Relaxed structures: ZrIn6

In ZrIn6, every In atom was replaced by Al, Ga or Tl. Each began in the structure of ZrIn6, and the atoms and the lattice relaxed within its symmetry.

ZrIn6 (Fm-3m), relaxed in PBEsol (VASP):
{"group": "Fm-3m", "cell": {"a": 8.837}, "sites": [["In", "24d", 0, 0.25, 0.25], ["Zr", "4a", 0, 0, 0]]}

ZrIn6 (Fm-3m), relaxed in LDA (our DFT code):
{"group": "Fm-3m", "cell": {"a": 8.733}, "sites": [["In", "24d", 0, 0.25, 0.25], ["Zr", "4a", 0, 0, 0]]}

ZrIn6 (Fm-3m), relaxed in OFR2 (VASP):
{"group": "Fm-3m", "cell": {"a": 8.84}, "sites": [["In", "24d", 0, 0.25, 0.25], ["Zr", "4a", 0, 0, 0]]}

ZrIn6 (Fm-3m), relaxed in HSE06 (our DFT code):
{"group": "Fm-3m", "cell": {"a": 8.883}, "sites": [["In", "24d", 0, 0.25, 0.25], ["Zr", "4a", 0, 0, 0]]}

ZrAl6 (Fm-3m), relaxed in r2SCAN (our DFT code):
{"group": "Fm-3m", "cell": {"a": 8.043}, "sites": [["Al", "24d", 0, 0.25, 0.25], ["Zr", "4a", 0, 0, 0]]}

ZrAl6 (Fm-3m), relaxed in PBEsol (VASP):
{"group": "Fm-3m", "cell": {"a": 8.025}, "sites": [["Al", "24d", 0, 0.25, 0.25], ["Zr", "4a", 0, 0, 0]]}

ZrAl6 (Fm-3m), relaxed in LDA (our DFT code):
{"group": "Fm-3m", "cell": {"a": 7.958}, "sites": [["Al", "24d", 0, 0.25, 0.25], ["Zr", "4a", 0, 0, 0]]}

ZrAl6 (Fm-3m), relaxed in OFR2 (VASP):
{"group": "Fm-3m", "cell": {"a": 8.018}, "sites": [["Al", "24d", 0, 0.25, 0.25], ["Zr", "4a", 0, 0, 0]]}

ZrAl6 (Fm-3m), relaxed in HSE06 (our DFT code):
{"group": "Fm-3m", "cell": {"a": 8.041}, "sites": [["Al", "24d", 0, 0.25, 0.25], ["Zr", "4a", 0, 0, 0]]}

ZrGa6 (Fm-3m), relaxed in PBEsol (VASP):
{"group": "Fm-3m", "cell": {"a": 8.005}, "sites": [["Ga", "24d", 0, 0.25, 0.25], ["Zr", "4a", 0, 0, 0]]}

ZrGa6 (Fm-3m), relaxed in LDA (our DFT code):
{"group": "Fm-3m", "cell": {"a": 7.923}, "sites": [["Ga", "24d", 0, 0.25, 0.25], ["Zr", "4a", 0, 0, 0]]}

ZrGa6 (Fm-3m), relaxed in OFR2 (VASP):
{"group": "Fm-3m", "cell": {"a": 7.99}, "sites": [["Ga", "24d", 0, 0.25, 0.25], ["Zr", "4a", 0, 0, 0]]}

ZrGa6 (Fm-3m), relaxed in HSE06 (our DFT code):
{"group": "Fm-3m", "cell": {"a": 8.039}, "sites": [["Ga", "24d", 0, 0.25, 0.25], ["Zr", "4a", 0, 0, 0]]}

ZrTl6 (Fm-3m), relaxed in PBEsol (VASP):
{"group": "Fm-3m", "cell": {"a": 9.13}, "sites": [["Tl", "24d", 0, 0.25, 0.25], ["Zr", "4a", 0, 0, 0]]}

ZrTl6 (Fm-3m), relaxed in LDA (our DFT code):
{"group": "Fm-3m", "cell": {"a": 9.016}, "sites": [["Tl", "24d", 0, 0.25, 0.25], ["Zr", "4a", 0, 0, 0]]}

ZrTl6 (Fm-3m), relaxed in OFR2 (VASP):
{"group": "Fm-3m", "cell": {"a": 9.148}, "sites": [["Tl", "24d", 0, 0.25, 0.25], ["Zr", "4a", 0, 0, 0]]}

ZrTl6 (Fm-3m), relaxed in HSE06 (our DFT code):
{"group": "Fm-3m", "cell": {"a": 9.239}, "sites": [["Tl", "24d", 0, 0.25, 0.25], ["Zr", "4a", 0, 0, 0]]}

ZrTl6 (Fm-3m), held on the lattice of ZrIn6, relaxed in r2SCAN (our DFT code):
{"group": "Fm-3m", "cell": {"a": 8.906}, "sites": [["Tl", "24d", 0, 0.25, 0.25], ["Zr", "4a", 0, 0, 0]]}

ZrTl6 (Fm-3m), held on the lattice of ZrIn6, relaxed in PBEsol (VASP):
{"group": "Fm-3m", "cell": {"a": 8.837}, "sites": [["Tl", "24d", 0, 0.25, 0.25], ["Zr", "4a", 0, 0, 0]]}

ZrTl6 (Fm-3m), held on the lattice of ZrIn6, relaxed in LDA (our DFT code):
{"group": "Fm-3m", "cell": {"a": 8.734}, "sites": [["Tl", "24d", 0, 0.25, 0.25], ["Zr", "4a", 0, 0, 0]]}

ZrTl6 (Fm-3m), held on the lattice of ZrIn6, relaxed in OFR2 (VASP):
{"group": "Fm-3m", "cell": {"a": 8.838}, "sites": [["Tl", "24d", 0, 0.25, 0.25], ["Zr", "4a", 0, 0, 0]]}

ZrTl6 (Fm-3m), held on the lattice of ZrIn6, relaxed in HSE06 (our DFT code):
{"group": "Fm-3m", "cell": {"a": 8.883}, "sites": [["Tl", "24d", 0, 0.25, 0.25], ["Zr", "4a", 0, 0, 0]]}
